Relaxed surfaces of FeSb2 (I4/mcm)

Miller indices refer to the conventional cell with roughly a = 6.7 Å, c = 5.4 Å. A slab's termination, or an adsorbate's site, needn't be the most stable one. Unless it was free, the lattice is the bulk crystal's, which may come from another functional.

A (100) slab (8 Fe and 16 Sb atoms, net moment 19.7 μB), relaxed in r2SCAN:
24
Lattice="5.5811 0 0 0 6.6459 0 0 0 26.3443" pbc="T T F"
Sb 0 1.668 7.017
Sb 2.791 4.978 7.017
Fe 1.395 3.323 8.504
Fe 4.186 3.323 8.504
Sb 2.791 1.01 8.791
Sb 0 5.635 8.791
Sb 0 2.202 10.499
Sb 2.791 4.444 10.499
Fe 1.395 0 11.524
Fe 4.186 0 11.524
Sb 2.791 2.303 12.525
Sb 0 4.343 12.525
Sb 0 1.02 13.819
Sb 2.791 5.626 13.819
Fe 1.395 3.323 14.82
Fe 4.186 3.323 14.82
Sb 2.791 1.121 15.846
Sb 0 5.525 15.846
Sb 0 2.312 17.553
Sb 2.791 4.333 17.553
Fe 1.395 0 17.84
Fe 4.186 0 17.84
Sb 2.791 1.655 19.328
Sb 0 4.991 19.328

A (100) slab (8 Fe and 16 Sb atoms, net moment 18.9 μB), relaxed in r2SCAN:
24
Lattice="5.5811 0 0 0 6.6459 0 0 0 28.7992" pbc="T T F"
Sb 0 3.13 7.668
Sb 2.791 4.924 8.052
Fe 1.402 3.549 9.781
Fe 4.179 3.549 9.781
Sb 2.791 1.263 10.022
Sb 0 5.806 10.153
Sb 0 2.316 11.654
Sb 2.791 4.692 11.731
Fe 1.371 0.17 12.81
Fe 4.21 0.17 12.81
Sb 2.791 2.513 13.753
Sb 0 4.48 13.752
Sb 0 1.157 15.047
Sb 2.791 5.836 15.046
Fe 1.371 3.493 15.989
Fe 4.21 3.493 15.989
Sb 2.791 1.369 17.069
Sb 0 5.638 17.145
Sb 0 2.483 18.646
Sb 2.791 4.585 18.778
Fe 1.402 0.226 19.018
Fe 4.179 0.226 19.018
Sb 2.791 1.602 20.747
Sb 0 6.453 21.131

A (110) slab (12 Fe and 24 Sb atoms, net moment 30.2 μB), relaxed in r2SCAN:
36
Lattice="5.5811 0 0 0 9.3987 0 0 0 28.378" pbc="T T F"
Sb 0 5.441 7.463
Sb 0 8.657 7.463
Sb 2.791 7.049 8.336
Sb 0 2.35 8.43
Fe 1.384 4.751 9.674
Fe 4.197 4.751 9.674
Fe 1.384 9.347 9.674
Fe 4.197 9.347 9.674
Sb 2.791 2.35 9.95
Sb 0 7.049 10.302
Sb 2.791 5.582 11.82
Sb 2.791 8.516 11.82
Sb 0 0.892 11.903
Sb 0 3.807 11.903
Sb 2.791 2.35 13.197
Sb 0 7.049 13.366
Fe 1.395 0.039 14.189
Fe 4.186 0.039 14.189
Fe 1.395 4.661 14.189
Fe 4.186 4.661 14.189
Sb 2.791 7.049 15.012
Sb 0 2.35 15.181
Sb 2.791 0.892 16.475
Sb 2.791 3.807 16.475
Sb 0 5.582 16.558
Sb 0 8.516 16.558
Sb 2.791 7.049 18.076
Sb 0 2.35 18.428
Fe 1.407 4.751 18.704
Fe 4.174 4.751 18.704
Fe 1.407 9.347 18.704
Fe 4.174 9.347 18.704
Sb 2.791 2.35 19.948
Sb 0 7.049 20.042
Sb 2.791 5.441 20.915
Sb 2.791 8.657 20.915
